Relaxed structures from a DFT study of Bi on Si's site at the Lomer edge dislocation in Si (Fd-3m)

They can include metastable forms and reference structures, such as a clean host or a free molecule. Learned potentials proposed many of the starting structures, and made any amorphous part.

The defect in the dipole's cell (BiSi559, net moment 1 μB), relaxed in r2SCAN:
560
Lattice="19.118 -19.3038 -1.9265 19.1181 19.3038 1.9234 0 0 15.3992" pbc="T T T"
Si 19.21 -17.244 0.001
Si 21.225 -15.864 -0.001
Si 17.412 -15.823 0.007
Si 15.893 -11.683 -0.001
Si 19.631 -11.737 -0.001
Si 23.47 -11.733 -0.002
Si 12.125 -11.561 -0.001
Si 25.449 -10.37 -0.001
Si 10.193 -10.296 -0.001
Si 14.048 -10.297 -0.001
Si 17.782 -10.321 -0.001
Si 21.553 -10.345 -0.002
Si 8.275 -6.476 0
Si 12.114 -6.476 -0.001
Si 15.822 -6.313 -0.001
Si 19.521 -6.198 0
Si 23.383 -6.171 0.001
Si 27.323 -6.061 0.015
Si 31.304 -6.062 0.014
Si 10.194 -5.241 -0.001
Si 6.495 -5.026 0
Si 13.895 -5.026 -0.001
Si 17.57 -4.816 -0.002
Si 21.38 -4.806 -0.001
Si 25.267 -4.74 0.003
Si 33.359 -4.738 0.003
Si 9.005 -1.246 0
Si 11.385 -1.247 0
Si 5.421 -0.765 0.001
Si 14.968 -0.764 0
Si 1.559 -0.706 0.002
Si 18.83 -0.706 0.001
Si 22.691 -0.662 0.004
Si 35.933 -0.66 0.002
Si 26.565 -0.483 0.04
Si 32.054 -0.485 0.039
Si 29.316 -4.694 0.145
Si 18.857 -18.59 1.924
Si 17.591 -14.474 1.93
Si 21.4 -14.494 1.924
Si 19.54 -13.1 1.927
Si 23.4 -13.135 1.923
Si 15.825 -12.996 1.924
Si 10.194 -9.016 1.924
Si 14.048 -9.013 1.924
Si 17.779 -8.987 1.925
Si 21.548 -8.955 1.924
Si 25.439 -8.945 1.931
Si 29.313 -8.925 1.924
Si 8.263 -7.75 1.925
Si 12.124 -7.75 1.924
Si 15.89 -7.625 1.924
Si 19.622 -7.565 1.925
Si 23.464 -7.571 1.926
Si 27.361 -7.497 1.936
Si 10.195 -3.995 1.924
Si 6.586 -3.724 1.925
Si 13.804 -3.724 1.924
Si 17.383 -3.46 1.924
Si 21.204 -3.436 1.924
Si 25.145 -3.341 1.926
Si 33.48 -3.339 1.926
Si 29.311 -3.111 1.948
Si 8.507 -2.479 1.924
Si 11.883 -2.48 1.925
Si 4.993 -2.099 1.925
Si 15.397 -2.098 1.924
Si 19.189 -2.051 1.924
Si 23.04 -2.017 1.925
Si 35.584 -2.016 1.923
Si 27.033 -1.89 1.918
Si 31.589 -1.89 1.919
Si 7.945 1.896 1.925
Si 12.446 1.896 1.925
Si 3.947 2.024 1.926
Si 16.442 2.025 1.926
Si 20.295 2.059 1.926
Si 24.067 2.125 1.945
Si 34.553 2.126 1.942
Si 27.622 2.472 1.918
Si 30.999 2.471 1.918
Si 10.195 3.113 1.925
Si 6.051 3.345 1.925
Si 14.339 3.345 1.926
Si 18.282 3.44 1.925
Si 22.092 3.482 1.934
Si 25.696 3.717 1.923
Si 32.924 3.717 1.922
Si 29.31 3.988 1.922
Si 8.259 7.485 1.925
Si 12.131 7.486 1.925
Si 16.037 7.571 1.925
Si 19.875 7.567 1.925
Si 23.611 7.621 1.924
Si 27.38 7.742 1.923
Si 10.195 8.929 1.926
Si 14.06 8.934 1.925
Si 17.953 8.96 1.925
Si 21.723 8.984 1.924
Si 25.456 9.006 1.924
Si 23.686 12.991 1.924
Si 16.124 13.134 1.927
Si 19.986 13.107 1.925
Si 18.127 14.499 1.924
Si 21.937 14.487 1.924
Si 19.204 -17.247 3.848
Si 21.221 -15.866 3.847
Si 17.397 -15.838 3.848
Si 15.891 -11.683 3.849
Si 19.633 -11.733 3.849
Si 12.124 -11.56 3.849
Si 10.193 -10.295 3.849
Si 14.048 -10.296 3.849
Si 17.781 -10.322 3.849
Si 21.554 -10.343 3.849
Si 8.274 -6.475 3.85
Si 12.114 -6.475 3.849
Si 15.824 -6.312 3.849
Si 19.526 -6.196 3.848
Si 23.391 -6.167 3.848
Si 27.346 -6.031 3.849
Si 31.278 -6.031 3.848
Si 10.194 -5.24 3.849
Si 6.493 -5.025 3.85
Si 13.897 -5.025 3.849
Si 17.575 -4.817 3.849
Si 21.389 -4.807 3.849
Si 25.282 -4.739 3.849
Si 33.343 -4.738 3.849
Si 9.005 -1.246 3.849
Si 11.386 -1.246 3.849
Si 14.973 -0.765 3.849
Si 18.842 -0.708 3.849
Si 22.712 -0.665 3.85
Si 35.912 -0.663 3.848
Si 26.653 -0.541 3.848
Si 31.969 -0.54 3.848
Si 7.55 0.545 3.849
Si 12.84 0.545 3.849
Si 3.611 0.669 3.85
Si 16.779 0.67 3.849
Si 20.65 0.713 3.848
Si 34.107 0.772 3.848
Si 28.118 1.241 3.845
Si 30.502 1.241 3.845
Si 10.195 4.574 3.85
Si 6.174 4.742 3.85
Si 25.607 5.02 3.848
Si 33.014 5.02 3.846
Si 29.311 5.232 3.848
Si 23.678 6.308 3.849
Si 27.39 6.468 3.849
Si 31.231 6.469 3.848
Si 17.958 10.35 3.85
Si 21.727 10.318 3.85
Si 25.458 10.291 3.849
Si 23.616 11.679 3.849
Si 22.125 15.843 3.849
Si 18.303 15.869 3.849
Si 20.319 17.253 3.848
Si 23.468 -11.736 3.851
Si 25.446 -10.375 3.853
Si 29.312 -4.568 3.863
Si 5.416 -0.766 3.85
Si 1.547 -0.708 3.85
Si 24.516 0.771 3.851
Si 14.215 4.743 3.85
Si 18.106 4.81 3.85
Si 21.913 4.83 3.857
Si 8.234 6.038 3.85
Si 12.155 6.039 3.85
Si 16.107 6.169 3.85
Si 19.965 6.205 3.853
Si 14.069 10.358 3.858
Si 16.043 11.734 3.852
Si 19.884 11.74 3.85
Si 12.148 11.806 3.862
Si 18.857 -18.59 5.773
Si 17.59 -14.475 5.766
Si 21.398 -14.497 5.772
Si 19.539 -13.102 5.769
Si 23.396 -13.14 5.772
Si 15.824 -12.997 5.773
Si 10.194 -9.015 5.774
Si 14.048 -9.012 5.773
Si 17.781 -8.986 5.773
Si 21.551 -8.953 5.773
Si 25.447 -8.934 5.773
Si 29.313 -8.922 5.773
Si 8.262 -7.75 5.774
Si 12.125 -7.75 5.774
Si 15.891 -7.625 5.773
Si 19.624 -7.563 5.773
Si 23.468 -7.568 5.773
Si 27.373 -7.48 5.773
Si 10.195 -3.994 5.774
Si 6.586 -3.724 5.774
Si 13.805 -3.724 5.774
Si 17.386 -3.46 5.773
Si 21.21 -3.436 5.773
Si 25.155 -3.34 5.773
Si 33.468 -3.338 5.772
Si 29.311 -3.103 5.773
Si 8.507 -2.479 5.774
Si 11.883 -2.48 5.774
Si 4.99 -2.099 5.775
Si 15.399 -2.098 5.774
Si 19.194 -2.051 5.773
Si 23.049 -2.019 5.774
Si 35.575 -2.017 5.772
Si 27.049 -1.891 5.773
Si 31.573 -1.891 5.773
Si 7.943 1.895 5.774
Si 12.447 1.895 5.774
Si 3.944 2.022 5.774
Si 16.445 2.023 5.774
Si 20.302 2.055 5.773
Si 24.095 2.102 5.774
Si 34.527 2.104 5.772
Si 27.62 2.472 5.773
Si 31.001 2.472 5.773
Si 10.195 3.111 5.774
Si 6.049 3.343 5.774
Si 14.34 3.344 5.774
Si 18.287 3.438 5.773
Si 22.108 3.465 5.774
Si 25.698 3.719 5.773
Si 32.922 3.719 5.772
Si 29.31 3.985 5.772
Si 8.259 7.485 5.775
Si 12.131 7.485 5.775
Si 16.039 7.567 5.778
Si 19.871 7.572 5.775
Si 23.613 7.621 5.774
Si 27.38 7.743 5.773
Si 10.195 8.929 5.775
Si 14.063 8.928 5.78
Si 17.951 8.962 5.775
Si 21.724 8.983 5.774
Si 25.457 9.007 5.774
Si 23.683 12.992 5.773
Si 16.115 13.139 5.775
Si 19.98 13.109 5.774
Si 18.117 14.499 5.774
Si 21.932 14.487 5.774
Si 19.21 -17.245 7.696
Si 21.224 -15.866 7.697
Si 17.411 -15.824 7.689
Si 15.892 -11.683 7.698
Si 19.63 -11.739 7.696
Si 23.467 -11.737 7.694
Si 12.125 -11.561 7.698
Si 25.445 -10.376 7.692
Si 14.048 -10.297 7.698
Si 17.781 -10.322 7.697
Si 21.552 -10.346 7.696
Si 8.274 -6.475 7.699
Si 12.114 -6.475 7.698
Si 15.824 -6.312 7.698
Si 19.526 -6.196 7.698
Si 23.392 -6.166 7.697
Si 27.346 -6.032 7.697
Si 31.278 -6.031 7.697
Si 10.194 -5.24 7.699
Si 6.492 -5.025 7.699
Si 13.897 -5.025 7.698
Si 17.575 -4.817 7.698
Si 21.389 -4.807 7.698
Si 25.282 -4.739 7.697
Si 33.342 -4.738 7.696
Si 29.311 -4.568 7.684
Si 9.005 -1.246 7.699
Si 11.386 -1.246 7.699
Si 5.416 -0.766 7.699
Si 14.973 -0.765 7.698
Si 1.547 -0.708 7.699
Si 18.842 -0.707 7.698
Si 22.712 -0.665 7.697
Si 35.912 -0.663 7.695
Si 26.652 -0.541 7.698
Si 31.969 -0.541 7.697
Si 7.55 0.545 7.699
Si 12.84 0.545 7.699
Si 3.61 0.669 7.699
Si 16.779 0.67 7.698
Si 20.65 0.713 7.698
Si 24.516 0.771 7.697
Si 34.106 0.772 7.695
Si 28.118 1.241 7.7
Si 30.502 1.241 7.7
Si 10.195 4.572 7.699
Si 6.174 4.741 7.698
Si 14.216 4.742 7.699
Si 18.109 4.806 7.698
Si 21.913 4.829 7.691
Si 25.607 5.019 7.699
Si 33.014 5.02 7.698
Si 29.311 5.232 7.697
Si 8.235 6.036 7.699
Si 12.155 6.037 7.699
Si 16.111 6.163 7.699
Si 19.966 6.204 7.695
Si 23.679 6.307 7.698
Si 27.39 6.467 7.697
Si 31.231 6.468 7.696
Si 21.725 10.319 7.698
Si 25.457 10.291 7.698
Si 14.06 10.37 7.699
Si 17.955 10.351 7.7
Si 16.039 11.737 7.699
Si 19.881 11.741 7.699
Si 23.615 11.679 7.698
Si 12.134 11.824 7.699
Si 22.122 15.844 7.698
Si 18.296 15.87 7.698
Si 20.314 17.252 7.698
Si 18.869 -18.588 9.622
Si 17.588 -14.478 9.621
Si 21.4 -14.495 9.622
Si 19.538 -13.103 9.622
Si 23.399 -13.136 9.622
Si 15.826 -12.995 9.623
Si 10.194 -9.016 9.623
Si 14.048 -9.013 9.622
Si 17.779 -8.987 9.622
Si 21.547 -8.957 9.621
Si 25.439 -8.945 9.615
Si 29.313 -8.925 9.621
Si 8.263 -7.751 9.623
Si 12.124 -7.75 9.623
Si 15.89 -7.625 9.622
Si 19.622 -7.565 9.621
Si 23.463 -7.572 9.619
Si 27.36 -7.498 9.61
Si 10.195 -3.995 9.623
Si 6.586 -3.724 9.624
Si 13.804 -3.724 9.623
Si 17.383 -3.46 9.622
Si 21.204 -3.436 9.622
Si 25.145 -3.341 9.62
Si 33.479 -3.339 9.619
Si 29.31 -3.11 9.598
Si 8.507 -2.479 9.623
Si 11.883 -2.48 9.624
Si 4.992 -2.099 9.624
Si 15.397 -2.098 9.623
Si 19.189 -2.05 9.623
Si 23.04 -2.017 9.622
Si 35.584 -2.016 9.62
Si 27.033 -1.889 9.627
Si 31.588 -1.89 9.626
Si 7.944 1.896 9.623
Si 12.446 1.896 9.623
Si 3.947 2.023 9.623
Si 16.442 2.024 9.622
Si 20.296 2.058 9.622
Si 24.067 2.126 9.603
Si 34.552 2.125 9.602
Si 27.622 2.472 9.628
Si 30.998 2.471 9.628
Si 10.195 3.111 9.623
Si 6.051 3.344 9.623
Si 14.339 3.345 9.623
Si 18.283 3.438 9.624
Si 22.092 3.482 9.614
Si 25.696 3.717 9.624
Si 32.923 3.717 9.623
Si 29.31 3.988 9.624
Si 8.259 7.484 9.623
Si 12.131 7.485 9.623
Si 16.04 7.567 9.62
Si 19.875 7.566 9.622
Si 23.612 7.62 9.622
Si 27.38 7.742 9.622
Si 10.195 8.929 9.623
Si 14.063 8.928 9.618
Si 17.954 8.959 9.622
Si 21.724 8.983 9.622
Si 25.456 9.006 9.622
Si 29.311 9.008 9.622
Si 23.683 12.992 9.622
Si 16.114 13.139 9.623
Si 19.98 13.109 9.623
Si 18.117 14.499 9.623
Si 21.932 14.487 9.623
Si 29.313 -4.692 11.403
Si 19.21 -17.245 11.548
Si 21.224 -15.864 11.548
Si 17.405 -15.831 11.548
Si 15.893 -11.683 11.548
Si 19.631 -11.737 11.548
Si 23.47 -11.734 11.547
Si 12.126 -11.56 11.548
Si 25.448 -10.371 11.546
Si 14.049 -10.296 11.548
Si 17.782 -10.321 11.548
Si 21.553 -10.345 11.547
Si 8.275 -6.476 11.548
Si 12.114 -6.476 11.548
Si 15.822 -6.313 11.547
Si 19.521 -6.198 11.546
Si 23.382 -6.172 11.544
Si 27.322 -6.061 11.531
Si 31.302 -6.061 11.531
Si 10.194 -5.241 11.548
Si 6.495 -5.026 11.548
Si 13.895 -5.026 11.548
Si 17.57 -4.817 11.548
Si 21.38 -4.806 11.547
Si 25.266 -4.74 11.543
Si 33.359 -4.738 11.542
Si 9.005 -1.247 11.548
Si 11.385 -1.247 11.548
Si 5.421 -0.765 11.548
Si 14.968 -0.764 11.548
Si 1.559 -0.706 11.547
Si 18.83 -0.706 11.546
Si 22.691 -0.663 11.544
Si 35.932 -0.661 11.541
Si 26.564 -0.481 11.505
Si 32.052 -0.485 11.507
Si 7.553 0.546 11.548
Si 12.837 0.546 11.548
Si 3.617 0.67 11.548
Si 16.772 0.672 11.547
Si 20.638 0.715 11.547
Si 24.467 0.807 11.522
Si 34.152 0.806 11.522
Si 10.195 4.574 11.548
Si 6.174 4.742 11.548
Si 14.216 4.742 11.549
Si 18.106 4.809 11.548
Si 21.916 4.825 11.547
Si 25.605 5.02 11.548
Si 33.017 5.021 11.546
Si 29.311 5.235 11.548
Si 8.234 6.037 11.548
Si 12.155 6.038 11.548
Si 16.107 6.169 11.548
Si 19.968 6.202 11.548
Si 23.677 6.309 11.548
Si 27.389 6.468 11.548
Si 31.233 6.469 11.547
Si 17.959 10.348 11.547
Si 21.727 10.318 11.547
Si 25.458 10.29 11.547
Si 14.069 10.358 11.54
Si 16.043 11.733 11.545
Si 19.884 11.74 11.547
Si 23.616 11.678 11.547
Si 12.147 11.806 11.536
Si 22.125 15.843 11.548
Si 18.302 15.869 11.547
Si 20.318 17.253 11.547
Si 28.114 1.233 11.554
Si 30.506 1.233 11.554
Si 18.87 -18.588 13.475
Si 17.588 -14.478 13.474
Si 21.4 -14.495 13.473
Si 19.538 -13.103 13.473
Si 23.399 -13.135 13.472
Si 15.827 -12.995 13.473
Si 10.194 -9.016 13.473
Si 14.048 -9.013 13.473
Si 17.78 -8.986 13.473
Si 21.549 -8.955 13.472
Si 25.445 -8.936 13.472
Si 29.313 -8.927 13.472
Si 8.263 -7.75 13.474
Si 12.125 -7.75 13.473
Si 15.891 -7.625 13.473
Si 19.623 -7.563 13.473
Si 23.466 -7.569 13.472
Si 27.373 -7.487 13.473
Si 10.195 -3.996 13.473
Si 6.593 -3.726 13.474
Si 13.797 -3.726 13.473
Si 17.364 -3.462 13.473
Si 21.155 -3.44 13.473
Si 25.018 -3.361 13.472
Si 33.603 -3.358 13.472
Bi 29.31 -2.938 13.474
Si 8.51 -2.479 13.473
Si 11.88 -2.479 13.474
Si 5.005 -2.098 13.474
Si 15.386 -2.098 13.473
Si 19.16 -2.047 13.473
Si 22.974 -2.02 13.474
Si 35.652 -2.018 13.471
Si 31.922 -1.751 13.473
Si 26.689 -1.741 13.471
Si 7.945 1.896 13.474
Si 12.445 1.896 13.474
Si 3.947 2.023 13.474
Si 16.442 2.024 13.473
Si 20.296 2.058 13.473
Si 24.081 2.114 13.474
Si 34.541 2.116 13.471
Si 27.62 2.475 13.473
Si 31.001 2.474 13.473
Si 10.195 3.113 13.474
Si 6.051 3.344 13.474
Si 14.339 3.344 13.474
Si 18.282 3.441 13.474
Si 22.1 3.472 13.474
Si 25.695 3.719 13.473
Si 32.925 3.72 13.472
Si 29.311 3.988 13.472
Si 8.258 7.485 13.473
Si 12.131 7.485 13.473
Si 16.037 7.571 13.474
Si 19.874 7.567 13.473
Si 23.612 7.621 13.473
Si 27.379 7.743 13.473
Si 10.195 8.928 13.472
Si 14.06 8.934 13.472
Si 17.953 8.96 13.473
Si 21.723 8.984 13.473
Si 25.456 9.007 13.473
Si 29.311 9.007 13.472
Si 23.686 12.99 13.472
Si 16.124 13.134 13.47
Si 19.986 13.107 13.472
Si 18.127 14.499 13.472
Si 21.937 14.487 13.473
Si 7.553 0.546 15.399
Si 12.837 0.546 15.399
Si 3.617 0.671 15.4
Si 16.772 0.672 15.4
Si 20.637 0.716 15.399
Si 24.468 0.807 15.425
Si 34.154 0.807 15.421
Si 28.114 1.232 15.391
Si 30.506 1.231 15.391
Si 10.195 4.574 15.399
Si 6.174 4.742 15.399
Si 14.216 4.742 15.399
Si 18.106 4.81 15.399
Si 21.916 4.825 15.4
Si 25.604 5.02 15.398
Si 33.017 5.021 15.397
Si 29.311 5.235 15.397
Si 8.235 6.038 15.399
Si 12.155 6.038 15.399
Si 16.107 6.169 15.399
Si 19.967 6.202 15.399
Si 23.677 6.309 15.398
Si 27.389 6.468 15.397
Si 31.232 6.468 15.396
Si 17.957 10.349 15.399
Si 21.726 10.319 15.398
Si 25.458 10.29 15.398
Si 14.062 10.369 15.398
Si 16.041 11.736 15.398
Si 19.883 11.742 15.398
Si 23.615 11.679 15.398
Si 12.135 11.817 15.398
Si 22.144 15.841 15.398
Si 18.353 15.865 15.398
Si 20.348 17.255 15.398
